Relaxed point defects in AgSbTe (Pnma)

Each is one defect in a periodic cell, named by the atoms that it adds and removes. Nearby atoms may have rearranged, and its site needn't be the most stable one. Unless it was free, the lattice is the bulk crystal's, which may come from another functional.

One interstitial Te atom (Ag16Sb16Te17, charge -1, atomic moments summing to 0.6 μB), loosely relaxed in r2SCAN+rVV10:
49
Lattice="0 9.0687 -6.4815 0 -9.0687 -6.4815 -13.3149 0 0" pbc="T T T"
Sb -6.392 1.118 -11.788
Te -2.293 1.02 -11.604
Sb -12.994 1.101 -10.591
Te -8.902 1.079 -10.587
Ag -4.223 -3.472 -10.353
Ag -4.445 1.003 -9.89
Ag -8.932 3.41 -9.155
Ag -8.801 -1.184 -9.09
Sb -0.197 -1.234 -8.881
Te -3.98 -5.681 -8.757
Sb -0.215 3.394 -8.824
Te -4.416 -1.369 -8.592
Te -4.41 3.394 -8.585
Te -11.067 -1.27 -7.557
Te -11.104 3.4 -7.464
Sb -6.89 3.399 -7.353
Te -9.511 -5.672 -7.251
Sb -6.83 -1.249 -7.253
Sb -6.694 -5.673 -7.178
Ag -2.154 -1.375 -7.057
Ag -2.142 8.174 -7.036
Te -12.802 -5.644 -6.924
Ag -2.191 3.401 -6.925
Ag -2.392 -5.656 -6.482
Ag -10.958 -7.783 -6.073
Ag -10.894 -3.54 -6.07
Ag -11.028 1.026 -6.108
Ag -11.031 5.77 -6.108
Te -2.132 0.987 -5.652
Sb -6.328 1.105 -5.604
Sb -6.318 5.69 -5.605
Te -2.126 5.805 -5.64
Sb -6.39 -3.392 -5.307
Te -2.287 -3.273 -5.12
Te -8.838 0.99 -4.434
Te -8.828 5.848 -4.447
Sb -13.028 1.092 -4.263
Sb -13.023 5.67 -4.254
Sb -12.98 -3.396 -4.13
Te -8.883 -3.32 -4.084
Ag -4.232 1.179 -3.879
Ag -4.44 -3.287 -3.412
Ag -8.713 3.425 -3.342
Sb -0.932 3.38 -2.848
Ag -8.803 -1.04 -2.596
Sb -0.198 -1.07 -2.399
Te -4.394 -0.914 -2.107
Te -11.074 -0.993 -1.067
Sb -6.817 -1.024 -0.778

Ag in place of one Sb atom (Ag17Sb15Te16, charge +2), relaxed in r2SCAN+rVV10:
48
Lattice="0 9.0687 -6.4815 0 -9.0687 -6.4815 -13.3149 0 0" pbc="T T T"
Te -1.996 1.128 -12.06
Sb -6.474 1.135 -12.039
Te -8.93 1.155 -10.668
Ag -13.208 1.138 -10.36
Ag -4.215 1.125 -10.44
Ag -4.415 -3.427 -10.139
Ag -8.885 -1.182 -9.242
Ag -8.906 3.49 -9.227
Sb -0.182 -1.178 -8.896
Sb -0.219 3.452 -8.885
Sb -0.293 -5.686 -8.796
Te -4.388 -1.073 -8.745
Te -4.378 3.322 -8.748
Te -4.432 -5.712 -8.637
Te -11.079 -1.16 -7.56
Te -11.111 3.4 -7.559
Te -11.148 -5.646 -7.48
Sb -6.916 -5.672 -7.388
Sb -6.835 -1.12 -7.427
Sb -6.829 3.374 -7.44
Ag -2.191 -1.082 -7.062
Ag -2.205 3.376 -7.017
Ag -2.289 -5.596 -6.878
Ag -2.297 7.868 -6.903
Ag -10.935 -7.959 -6.064
Ag -11.106 1.12 -6.052
Ag -11.034 5.628 -5.957
Ag -11.08 -3.386 -5.946
Sb -6.409 -3.392 -5.586
Sb -6.422 1.137 -5.577
Sb -6.385 5.635 -5.581
Te -2.247 -3.3 -5.446
Te -2.246 1.131 -5.435
Te -2.249 5.6 -5.428
Te -8.873 -3.336 -4.299
Te -8.919 1.157 -4.342
Te -8.85 5.618 -4.288
Sb -13.118 -3.339 -4.117
Sb -13.1 1.143 -4.13
Sb -13.095 5.618 -4.149
Ag -4.407 -3.425 -3.704
Ag -4.414 1.099 -3.712
Ag -8.945 -1.062 -2.748
Ag -8.982 3.367 -2.71
Sb -0.273 -1.09 -2.293
Te -4.452 -1.153 -2.159
Te -11.111 -1.186 -1.025
Sb -6.925 -1.158 -0.892

Ag in place of one Sb atom (Ag17Sb15Te16, charge -2), relaxed in r2SCAN+rVV10:
48
Lattice="0 9.0687 -6.4815 0 -9.0687 -6.4815 -13.3149 0 0" pbc="T T T"
Te -2.248 1.141 -12.075
Sb -6.41 1.136 -11.962
Te -8.947 1.138 -10.769
Ag -0.002 1.128 -10.557
Ag -4.359 -3.307 -10.212
Ag -4.254 1.127 -10.207
Ag -8.88 -1.089 -9.164
Ag -8.885 3.37 -9.168
Sb -0.055 3.296 -8.96
Sb -0.055 -1.031 -8.949
Sb -0.318 -5.653 -8.806
Te -4.519 -5.622 -8.72
Te -4.306 -1.104 -8.574
Te -4.304 3.362 -8.57
Te -11.168 -5.603 -7.487
Te -11.014 -1.166 -7.452
Te -11.018 3.411 -7.454
Sb -6.829 -1.127 -7.379
Sb -6.831 3.394 -7.381
Sb -6.93 -5.683 -7.334
Ag -1.965 3.43 -7.052
Ag -2.362 -5.615 -6.997
Ag -1.976 -1.139 -7.048
Ag -2.358 7.905 -7.007
Ag -10.976 -7.94 -6.154
Ag -11.048 -3.382 -5.861
Ag -11.065 1.121 -5.942
Ag -11.058 5.61 -5.854
Sb -6.388 5.675 -5.555
Sb -6.389 -3.404 -5.546
Sb -6.394 1.134 -5.536
Te -2.193 -3.371 -5.413
Te -2.183 1.144 -5.446
Te -2.19 5.656 -5.417
Te -8.843 -3.408 -4.221
Te -8.87 1.135 -4.242
Te -8.841 5.693 -4.231
Sb -13.062 -3.408 -4.066
Sb -13.078 1.137 -4.074
Sb -13.067 5.676 -4.058
Ag -4.359 -3.506 -3.723
Ag -4.346 1.132 -3.724
Ag -8.978 -1.124 -2.663
Ag -8.962 3.411 -2.682
Sb -0.316 -1.145 -2.332
Te -4.518 -1.181 -2.242
Te -11.18 -1.217 -0.985
Sb -6.926 -1.112 -0.854

Ag in place of one Sb atom (Ag17Sb15Te16, charge -4), loosely relaxed in r2SCAN+rVV10:
48
Lattice="0 9.0687 -6.4815 0 -9.0687 -6.4815 -13.3149 0 0" pbc="T T T"
Te -1.384 1.129 -12.108
Sb -6.427 1.13 -11.752
Ag -3.855 1.107 -10.985
Te -9.824 1.129 -10.902
Sb -13.112 -3.225 -10.567
Ag -4.438 -3.31 -10.171
Ag -12.564 1.14 -10.236
Ag -9.077 -0.857 -9.181
Ag -9.076 3.128 -9.191
Sb -0.323 -5.546 -8.906
Sb -0.128 -0.997 -8.777
Te -4.363 -0.938 -8.777
Te -4.364 3.198 -8.774
Sb -0.129 3.268 -8.775
Te -4.462 -5.634 -8.687
Te -11.133 -5.635 -7.671
Sb -6.884 -1.083 -7.532
Sb -6.885 3.351 -7.531
Te -11.091 -1.271 -7.286
Te -11.085 3.531 -7.29
Sb -6.859 -5.823 -7.229
Ag -2.196 -1.185 -7.051
Ag -2.3 -5.745 -6.964
Ag -2.195 3.475 -7.048
Ag -2.306 8.008 -6.977
Ag -11.851 -7.964 -6.401
Ag -11.091 1.13 -5.919
Ag -11.02 -3.588 -5.804
Ag -11.024 5.83 -5.798
Sb -6.403 -3.392 -5.624
Sb -6.412 1.133 -5.646
Sb -6.413 5.661 -5.625
Te -2.265 1.141 -5.466
Te -2.27 -3.446 -5.426
Te -2.265 5.722 -5.411
Te -8.844 1.138 -4.269
Te -8.788 -3.514 -4.177
Te -8.794 5.781 -4.171
Sb -13.115 -3.577 -4.097
Sb -13.151 1.137 -4.097
Ag -4.427 -3.506 -3.688
Ag -4.432 1.131 -3.722
Ag -8.793 -1.153 -2.711
Ag -8.792 3.43 -2.697
Sb -0.324 -1.257 -2.434
Te -4.468 -1.174 -2.212
Te -11.134 -1.204 -1.203
Sb -6.865 -0.978 -0.751

Ag in place of one Sb atom (Ag17Sb15Te16, charge +1, atomic moments summing to 0.6 μB), relaxed in r2SCAN+rVV10:
48
Lattice="0 9.0687 -6.4815 0 -9.0687 -6.4815 -13.3149 0 0" pbc="T T T"
Sb -6.428 1.132 -12.038
Te -2.212 1.126 -12.047
Te -8.907 1.163 -10.721
Ag -0.023 1.135 -10.47
Ag -4.298 1.112 -10.267
Ag -4.385 -3.392 -10.19
Ag -8.897 -1.129 -9.226
Ag -8.915 3.455 -9.21
Sb -0.156 -1.122 -8.926
Sb -0.174 3.384 -8.903
Sb -0.289 -5.672 -8.829
Te -4.445 -5.685 -8.689
Te -4.381 -1.119 -8.656
Te -4.384 3.359 -8.671
Te -11.155 -5.615 -7.496
Te -11.07 -1.149 -7.548
Te -11.089 3.396 -7.527
Sb -6.901 -5.673 -7.38
Sb -6.865 -1.129 -7.392
Sb -6.864 3.384 -7.402
Ag -2.284 -5.628 -6.957
Ag -2.113 -1.12 -7.05
Ag -2.14 3.385 -7.028
Ag -2.311 7.894 -6.969
Ag -10.872 -7.947 -6.142
Ag -11.087 1.118 -6.014
Ag -11.076 -3.364 -5.938
Ag -11.03 5.62 -5.934
Sb -6.417 -3.394 -5.567
Sb -6.437 1.137 -5.559
Sb -6.396 5.651 -5.574
Te -2.227 5.637 -5.45
Te -2.221 -3.361 -5.448
Te -2.232 1.123 -5.447
Te -8.884 -3.363 -4.276
Te -8.915 1.155 -4.291
Te -8.852 5.661 -4.261
Sb -13.093 -3.388 -4.111
Sb -13.092 1.128 -4.134
Sb -13.082 5.653 -4.148
Ag -4.381 -3.451 -3.733
Ag -4.402 1.112 -3.737
Ag -8.949 -1.089 -2.723
Ag -8.965 3.395 -2.703
Sb -0.281 -1.12 -2.321
Te -4.467 -1.164 -2.218
Te -11.132 -1.201 -1.023
Sb -6.91 -1.146 -0.894

Ag in place of one Sb atom (Ag17Sb15Te16, charge -3, atomic moments summing to 0.6 μB), relaxed in r2SCAN+rVV10:
48
Lattice="0 9.0687 -6.4815 0 -9.0687 -6.4815 -13.3149 0 0" pbc="T T T"
Te -1.562 1.142 -11.997
Sb -6.589 1.126 -11.803
Te -9.693 1.128 -10.886
Ag -4.03 1.111 -10.768
Sb -13.116 -3.303 -10.569
Ag -12.583 1.14 -10.3
Ag -4.406 -3.375 -10.189
Ag -9.024 -0.912 -9.182
Ag -9.024 3.173 -9.182
Sb -0.356 -5.592 -8.884
Te -4.335 -1.013 -8.76
Sb -0.061 -1.022 -8.834
Te -4.33 3.259 -8.759
Sb -0.059 3.299 -8.84
Te -4.492 -5.674 -8.657
Te -11.167 -5.596 -7.64
Sb -6.855 -1.092 -7.517
Sb -6.852 3.349 -7.519
Sb -6.921 -5.761 -7.266
Te -11.041 -1.259 -7.314
Te -11.038 3.517 -7.313
Ag -2.12 -1.157 -7.086
Ag -2.112 3.456 -7.09
Ag -2.335 -5.736 -6.929
Ag -2.337 8.029 -6.943
Ag -11.778 -7.949 -6.429
Ag -11.072 1.126 -5.943
Ag -11.015 -3.542 -5.796
Ag -11.032 5.784 -5.788
Sb -6.393 -3.384 -5.615
Sb -6.389 1.129 -5.636
Sb -6.402 5.646 -5.618
Te -2.241 1.146 -5.486
Te -2.253 -3.402 -5.447
Te -2.253 5.694 -5.446
Te -8.834 1.13 -4.281
Te -8.787 -3.504 -4.189
Te -8.795 5.764 -4.19
Sb -13.11 -3.491 -4.1
Sb -13.133 1.137 -4.111
Ag -4.396 -3.454 -3.698
Ag -4.395 1.122 -3.743
Ag -8.872 -1.154 -2.725
Ag -8.866 3.421 -2.723
Sb -0.353 -1.208 -2.408
Te -4.496 -1.146 -2.178
Te -11.171 -1.23 -1.156
Sb -6.927 -1.044 -0.788

Ag in place of one Te atom (Ag17Sb16Te15, charge +1), loosely relaxed in r2SCAN+rVV10:
48
Lattice="0 9.0687 -6.4815 0 -9.0687 -6.4815 -13.3149 0 0" pbc="T T T"
Sb -6.387 1.105 -12.041
Te -2.143 1.131 -11.879
Te -8.899 1.044 -10.797
Sb -13.001 1.18 -10.545
Ag -4.484 -3.409 -10.172
Ag -4.351 1.143 -10.229
Ag -8.582 3.403 -9.511
Ag -8.857 -1.243 -9.271
Sb -0.199 -1.15 -8.852
Sb -0.293 -5.666 -8.751
Sb -0.392 3.4 -8.812
Te -4.387 -1.12 -8.669
Te -4.515 3.393 -8.663
Te -4.41 -5.679 -8.646
Te -11.047 -1.12 -7.588
Te -11.101 -5.671 -7.547
Sb -6.867 -1.141 -7.42
Sb -6.864 -5.674 -7.339
Sb -6.972 3.404 -7.337
Ag -2.195 -1.16 -6.989
Ag -2.205 7.993 -7.009
Ag -2.289 -5.655 -6.884
Ag -2.4 3.423 -6.847
Ag -12.484 3.397 -6.396
Ag -11.093 -7.95 -6.004
Ag -11.093 -3.394 -6.015
Ag -11.094 1.015 -5.953
Ag -11.1 5.786 -5.964
Sb -6.378 -3.376 -5.573
Sb -6.432 1.124 -5.589
Sb -6.432 5.682 -5.589
Te -2.128 -3.38 -5.399
Te -2.314 1.097 -5.438
Te -2.325 5.739 -5.429
Te -8.924 5.567 -4.354
Te -8.89 -3.317 -4.334
Te -8.92 1.232 -4.346
Sb -13.152 1.224 -4.177
Sb -13.157 5.581 -4.186
Sb -12.985 -3.452 -4.062
Ag -4.337 -3.44 -3.761
Ag -4.472 1.119 -3.7
Ag -8.847 -1.035 -2.803
Ag -8.869 3.406 -2.662
Sb -0.19 -1.122 -2.368
Te -4.399 -1.167 -2.199
Te -11.034 -1.141 -1.113
Sb -6.873 -1.123 -0.939

Ag in place of one Te atom (Ag17Sb16Te15, charge -1), loosely relaxed in r2SCAN+rVV10:
48
Lattice="0 9.0687 -6.4815 0 -9.0687 -6.4815 -13.3149 0 0" pbc="T T T"
Sb -6.378 1.127 -11.963
Te -2.28 1.132 -11.876
Te -8.98 0.956 -10.882
Sb -13.087 1.168 -10.613
Ag -4.493 -3.429 -10.334
Ag -4.379 1.349 -10.059
Ag -8.374 3.409 -10
Ag -8.985 -1.093 -9.007
Sb -0.271 -1.105 -8.851
Sb -0.306 -5.658 -8.785
Te -4.429 -1.135 -8.762
Te -4.479 -5.663 -8.677
Sb -12.979 3.385 -8.661
Te -4.463 3.413 -8.309
Ag -10.297 3.404 -7.879
Te -11.139 -5.685 -7.492
Sb -6.835 -1.126 -7.371
Te -11.199 -0.837 -7.401
Sb -7.514 3.404 -7.42
Te -11.179 7.607 -7.412
Sb -6.9 -5.658 -7.314
Ag -1.956 3.373 -7.282
Ag -2.297 -1.129 -6.954
Ag -2.293 7.919 -6.965
Ag -2.317 -5.665 -6.935
Ag -11.208 -8.095 -6.098
Ag -11.183 -3.29 -6.1
Ag -11.026 1.59 -5.951
Ag -11.029 5.176 -5.936
Sb -6.583 1.267 -5.644
Sb -6.594 5.544 -5.64
Sb -6.365 -3.364 -5.498
Te -2.236 1.202 -5.474
Te -2.258 5.568 -5.497
Te -2.266 -3.407 -5.381
Te -8.958 -3.195 -4.4
Te -8.945 1.086 -4.158
Sb -13.128 5.625 -4.17
Te -8.954 5.749 -4.158
Sb -13.063 -3.458 -4.129
Sb -13.104 1.179 -4.146
Ag -4.489 1.164 -3.847
Ag -4.382 -3.607 -3.592
Ag -8.919 3.421 -2.695
Ag -8.973 -1.129 -2.53
Sb -0.247 -1.175 -2.362
Te -4.438 -1.123 -2.278
Sb -6.836 -1.115 -0.873

Ag in place of one Te atom (Ag17Sb16Te15, charge -3), relaxed in r2SCAN+rVV10:
48
Lattice="0 9.0687 -6.4815 0 -9.0687 -6.4815 -13.3149 0 0" pbc="T T T"
Sb -6.375 1.119 -12.02
Te -2.194 1.095 -11.941
Te -8.955 0.951 -10.9
Sb -13.043 1.226 -10.546
Ag -4.537 -3.396 -10.301
Ag -4.314 1.378 -10.176
Ag -8.347 3.429 -10.084
Ag -9.064 -1.124 -9.002
Sb -0.326 -5.687 -8.796
Te -4.427 -1.064 -8.779
Sb -0.218 -1.023 -8.838
Te -4.51 -5.674 -8.687
Sb -12.688 3.349 -8.425
Te -4.186 3.424 -8.382
Ag -9.973 3.395 -7.901
Sb -7.254 3.42 -7.51
Te -11.192 -5.675 -7.439
Sb -6.854 -1.138 -7.4
Sb -6.939 -5.659 -7.332
Te -11.213 -0.721 -7.326
Te -11.238 7.477 -7.344
Ag -1.748 3.387 -7.151
Ag -2.273 -0.987 -7.04
Ag -2.25 7.841 -6.98
Ag -2.338 -5.649 -6.921
Ag -11.215 -8.156 -6.088
Ag -11.285 -3.215 -6.031
Ag -11.291 1.986 -6.013
Ag -11.2 4.808 -5.956
Sb -6.675 1.223 -5.616
Sb -6.651 5.59 -5.609
Sb -6.38 -3.38 -5.527
Te -2.271 -3.305 -5.507
Te -2.259 1.225 -5.374
Te -2.246 5.565 -5.397
Te -8.973 -3.182 -4.442
Te -9.121 1.11 -4.233
Te -9.074 5.725 -4.206
Sb -13.141 -3.573 -4.079
Sb -13.088 1.164 -4.099
Sb -13.086 5.58 -4.113
Ag -4.575 1.112 -3.827
Ag -4.33 -3.588 -3.677
Ag -9.003 3.407 -2.684
Ag -9.094 -1.097 -2.542
Sb -0.259 -1.319 -2.375
Te -4.435 -1.172 -2.235
Sb -6.888 -1.12 -0.912

Ag in place of one Te atom (Ag17Sb16Te15, charge -2, atomic moments summing to 0.5 μB), relaxed in r2SCAN+rVV10:
48
Lattice="0 9.0687 -6.4815 0 -9.0687 -6.4815 -13.3149 0 0" pbc="T T T"
Sb -6.38 1.118 -12.002
Te -2.256 1.104 -11.917
Te -8.966 0.948 -10.884
Sb -13.069 1.185 -10.619
Ag -4.491 -3.406 -10.308
Ag -4.355 1.33 -10.118
Ag -8.317 3.408 -10.056
Ag -9.067 -1.119 -8.993
Sb -0.324 -5.665 -8.789
Sb -0.243 -1.037 -8.832
Te -4.499 -5.671 -8.685
Te -4.435 -1.108 -8.738
Sb -12.866 3.375 -8.635
Te -4.377 3.403 -8.35
Ag -10.147 3.415 -7.989
Te -11.175 -5.673 -7.452
Sb -7.374 3.405 -7.451
Sb -6.869 -1.139 -7.386
Sb -6.93 -5.668 -7.334
Te -11.22 -0.705 -7.333
Te -11.207 7.487 -7.342
Ag -1.864 3.396 -7.225
Ag -2.278 -1.058 -6.976
Ag -2.258 7.871 -6.986
Ag -2.34 -5.656 -6.925
Ag -11.182 -8.147 -6.119
Ag -11.186 -3.213 -6.1
Ag -11.149 1.964 -5.948
Ag -11.116 4.838 -5.912
Sb -6.626 1.22 -5.605
Sb -6.619 5.583 -5.599
Sb -6.378 -3.38 -5.526
Te -2.266 -3.361 -5.424
Te -2.233 1.234 -5.423
Te -2.232 5.568 -5.441
Te -8.957 -3.198 -4.399
Te -9.04 1.088 -4.198
Te -9.024 5.74 -4.183
Sb -13.073 -3.487 -4.128
Sb -13.075 1.212 -4.127
Sb -13.082 5.589 -4.132
Ag -4.507 1.126 -3.825
Ag -4.368 -3.595 -3.635
Ag -8.984 3.412 -2.691
Ag -9.058 -1.113 -2.519
Sb -0.226 -1.252 -2.356
Te -4.435 -1.161 -2.246
Sb -6.87 -1.127 -0.895

Sb in place of one Ag atom (Ag15Sb17Te16, charge +2), relaxed in r2SCAN+rVV10:
48
Lattice="0 9.0687 -6.4815 0 -9.0687 -6.4815 -13.3149 0 0" pbc="T T T"
Sb -6.498 1.134 -12.11
Te -2.109 1.142 -11.836
Te -9.115 1.144 -10.962
Ag -4.437 1.118 -10.324
Ag -4.429 -3.466 -10.169
Sb -13.195 1.128 -10.143
Ag -9.006 -1.079 -9.256
Ag -9.003 3.37 -9.248
Sb -0.196 -5.683 -8.835
Te -4.47 -1.135 -8.736
Te -4.466 3.371 -8.725
Te -4.301 -5.721 -8.637
Sb -0.358 -1.284 -8.562
Sb -0.362 3.546 -8.574
Te -10.874 -5.513 -7.75
Te -11.103 -1.18 -7.473
Te -11.11 3.453 -7.471
Sb -6.789 -5.632 -7.423
Sb -6.929 -1.092 -7.443
Sb -6.927 3.361 -7.441
Ag -2.137 -5.663 -6.918
Ag -2.482 -1.163 -6.852
Ag -2.139 7.959 -6.929
Ag -2.472 3.451 -6.846
Sb -11.436 -7.93 -6.244
Ag -11.033 1.136 -6.026
Ag -11.071 -3.449 -5.932
Ag -11.074 5.703 -5.911
Sb -6.371 -3.35 -5.621
Sb -6.378 1.135 -5.627
Sb -6.366 5.621 -5.625
Te -2.258 -3.43 -5.358
Te -2.223 1.14 -5.417
Te -2.249 5.72 -5.364
Te -8.845 1.14 -4.358
Te -8.83 -3.461 -4.338
Te -8.821 5.741 -4.336
Sb -13.041 1.13 -4.187
Sb -13.091 -3.452 -4.109
Sb -13.094 5.712 -4.094
Ag -4.439 -3.376 -3.675
Ag -4.408 1.119 -3.748
Ag -8.654 -1.146 -2.912
Ag -8.636 3.429 -2.915
Sb -0.192 -1.133 -2.358
Te -4.308 -1.102 -2.159
Te -10.878 -1.29 -1.248
Sb -6.796 -1.171 -0.945

Sb in place of one Ag atom (Ag15Sb17Te16, charge -2), relaxed in r2SCAN+rVV10:
48
Lattice="0 9.0687 -6.4815 0 -9.0687 -6.4815 -13.3149 0 0" pbc="T T T"
Sb -6.605 1.124 -12.022
Te -2.306 1.131 -11.328
Te -9.203 1.13 -10.945
Sb -12.973 -2.922 -10.779
Sb -12.83 1.099 -10.569
Ag -4.314 -3.511 -10.156
Ag -4.776 1.1 -10.015
Sb -0.381 -5.246 -9.157
Ag -8.998 -0.979 -9.163
Ag -8.992 3.236 -9.152
Sb -0.238 3.249 -8.768
Sb -0.248 -1.022 -8.742
Te -4.44 -1.223 -8.571
Te -4.43 3.455 -8.606
Te -4.291 -5.762 -8.55
Te -11.15 -5.627 -7.942
Sb -6.834 -5.655 -7.398
Te -11.119 -1.176 -7.372
Te -11.121 3.391 -7.376
Sb -6.91 3.41 -7.353
Sb -6.931 -1.153 -7.338
Sb -13.196 -7.876 -7.195
Ag -1.976 -5.989 -6.892
Ag -2.23 3.521 -6.873
Ag -1.961 8.278 -6.88
Ag -2.244 -1.211 -6.832
Ag -10.968 5.871 -6.17
Ag -11.022 -3.637 -6.093
Ag -11.143 1.108 -5.797
Sb -6.36 1.133 -5.576
Te -2.177 -3.591 -5.472
Sb -6.39 -3.408 -5.516
Te -2.126 1.162 -5.465
Sb -6.38 5.671 -5.534
Te -2.217 5.866 -5.464
Te -8.886 -3.558 -4.307
Te -8.81 1.127 -4.274
Te -8.884 5.81 -4.327
Sb -12.986 -3.796 -4.197
Sb -13.115 1.189 -3.862
Ag -4.303 1.122 -3.777
Ag -4.292 -3.334 -3.708
Ag -8.783 -1.233 -2.857
Ag -8.768 3.494 -2.856
Sb -0.39 -1.443 -2.652
Te -4.281 -1.076 -2.103
Te -11.144 -1.136 -1.459
Sb -6.821 -1.16 -0.944

Sb in place of one Ag atom (Ag15Sb17Te16, charge +1, atomic moments summing to 0.5 μB), relaxed in r2SCAN+rVV10:
48
Lattice="0 9.0687 -6.4815 0 -9.0687 -6.4815 -13.3149 0 0" pbc="T T T"
Sb -6.496 1.138 -11.949
Te -2.178 1.138 -11.637
Te -9.147 1.144 -11.053
Sb -12.962 1.133 -10.335
Ag -4.369 -3.465 -10.185
Ag -4.483 1.123 -10.105
Ag -8.935 -0.932 -9.279
Ag -8.93 3.22 -9.273
Te -4.325 -5.714 -8.619
Te -4.458 -1.187 -8.645
Sb -0.263 -1.197 -8.636
Te -4.449 3.434 -8.635
Sb -0.257 3.469 -8.642
Te -10.964 -5.589 -7.692
Te -11.039 -1.224 -7.475
Te -11.036 3.493 -7.472
Sb -6.937 -1.121 -7.389
Sb -6.931 3.388 -7.388
Sb -6.789 -5.675 -7.333
Ag -2.098 -5.831 -6.958
Ag -2.107 8.108 -6.96
Sb -12.414 -7.939 -6.879
Ag -2.355 -1.197 -6.87
Ag -2.336 3.47 -6.867
Ag -10.983 1.131 -6.072
Ag -10.992 -3.481 -5.898
Ag -10.995 5.742 -5.887
Sb -6.388 -3.363 -5.556
Sb -6.376 1.134 -5.599
Sb -6.382 5.634 -5.563
Te -2.246 -3.527 -5.442
Te -2.206 1.134 -5.443
Te -2.236 5.799 -5.441
Te -8.841 1.141 -4.316
Sb -13.096 -3.549 -4.168
Te -8.825 -3.469 -4.216
Sb -13.013 1.128 -4.232
Te -8.815 5.749 -4.219
Sb -13.093 5.814 -4.155
Ag -4.375 -3.364 -3.694
Ag -4.384 1.13 -3.743
Ag -8.687 -1.122 -2.802
Ag -8.681 3.41 -2.799
Sb -0.221 -1.189 -2.48
Sb -0.217 3.446 -2.479
Te -4.327 -1.099 -2.144
Te -10.969 -1.219 -1.208
Sb -6.793 -1.121 -0.854

Sb in place of one Ag atom (Ag15Sb17Te16, charge -1, atomic moments summing to 0.5 μB), relaxed in r2SCAN+rVV10:
48
Lattice="0 9.0687 -6.4815 0 -9.0687 -6.4815 -13.3149 0 0" pbc="T T T"
Sb -6.559 1.13 -11.971
Te -2.285 1.114 -11.538
Te -9.188 1.135 -10.995
Sb -13.058 -2.929 -10.742
Sb -12.919 1.117 -10.505
Ag -4.349 -3.463 -10.174
Ag -4.625 1.108 -10.04
Sb -0.324 -5.281 -9.17
Ag -8.98 -0.957 -9.205
Ag -8.973 3.229 -9.203
Sb -0.297 -1.022 -8.687
Sb -0.292 3.267 -8.701
Te -4.32 -5.725 -8.588
Te -4.432 -1.202 -8.566
Te -4.43 3.44 -8.589
Te -11.124 -5.585 -7.866
Sb -6.828 -5.676 -7.368
Te -11.116 -1.174 -7.42
Sb -6.936 -1.14 -7.357
Te -11.113 3.417 -7.427
Sb -6.927 3.398 -7.36
Sb -12.959 -7.883 -7.241
Ag -1.964 -5.958 -7.011
Ag -1.968 8.226 -7.034
Ag -2.29 -1.199 -6.77
Ag -2.286 3.482 -6.798
Ag -11.005 5.808 -6.054
Ag -11.029 -3.559 -6.018
Ag -11.095 1.123 -5.89
Sb -6.368 1.13 -5.582
Te -2.245 -3.611 -5.478
Sb -6.418 -3.4 -5.53
Sb -6.404 5.663 -5.542
Te -2.257 5.878 -5.482
Te -2.107 1.147 -5.379
Te -8.894 -3.509 -4.261
Te -8.823 1.13 -4.29
Te -8.882 5.777 -4.277
Sb -13.07 -3.829 -4.211
Sb -13.016 1.173 -3.9
Ag -4.342 1.129 -3.755
Ag -4.353 -3.371 -3.704
Ag -8.774 -1.178 -2.809
Ag -8.754 3.451 -2.821
Sb -0.304 -1.457 -2.685
Te -4.322 -1.097 -2.132
Te -11.119 -1.177 -1.361
Sb -6.823 -1.131 -0.899

Sb in place of one Ag atom (Ag15Sb17Te16, charge -3, atomic moments summing to 1.4 μB), loosely relaxed in r2SCAN+rVV10:
48
Lattice="0 9.0687 -6.4815 0 -9.0687 -6.4815 -13.3149 0 0" pbc="T T T"
Sb -6.448 0.919 -11.985
Te -2.113 1.074 -11.813
Te -9.096 1.04 -11.047
Sb -12.859 0.893 -10.599
Ag -4.358 1.05 -10.186
Ag -4.424 -3.455 -10.119
Ag -8.931 3.212 -9.361
Ag -8.953 -1.053 -9.241
Sb -0.276 3.167 -8.906
Sb -0.316 -5.487 -8.718
Sb -0.345 -1.147 -8.729
Te -4.433 3.372 -8.66
Te -4.457 -5.764 -8.609
Te -4.433 -1.179 -8.558
Te -11.01 -4.789 -7.929
Te -11.107 3.437 -7.621
Te -11.145 -0.953 -7.49
Sb -6.945 3.402 -7.429
Sb -11.471 -7.667 -7.262
Sb -6.953 -0.968 -7.337
Sb -6.873 -5.815 -7.187
Ag -2.224 3.294 -6.95
Ag -2.213 7.965 -7.028
Ag -2.323 -5.698 -6.839
Ag -2.294 -1.013 -6.782
Ag -11.153 1.3 -5.918
Ag -11.124 5.484 -5.753
Sb -6.367 -3.325 -5.727
Ag -11.084 -3.12 -5.736
Sb -6.332 1.245 -5.589
Sb -6.379 5.622 -5.616
Te -2.372 5.678 -5.496
Te -2.265 -3.395 -5.358
Te -1.893 1.183 -5.234
Te -8.772 -3.468 -4.303
Te -8.841 1.101 -4.347
Te -8.808 5.641 -4.256
Sb -13.271 5.708 -4.118
Sb -13.123 -3.523 -4.043
Ag -4.233 1.12 -3.831
Ag -4.501 -3.416 -3.731
Sb -12.566 1.275 -3.544
Ag -8.901 -1.179 -2.787
Ag -8.687 3.292 -2.707
Sb -0.277 -1.204 -2.456
Te -4.433 -1.115 -2.201
Te -11.114 -1.515 -1.123
Sb -6.903 -1.217 -0.913
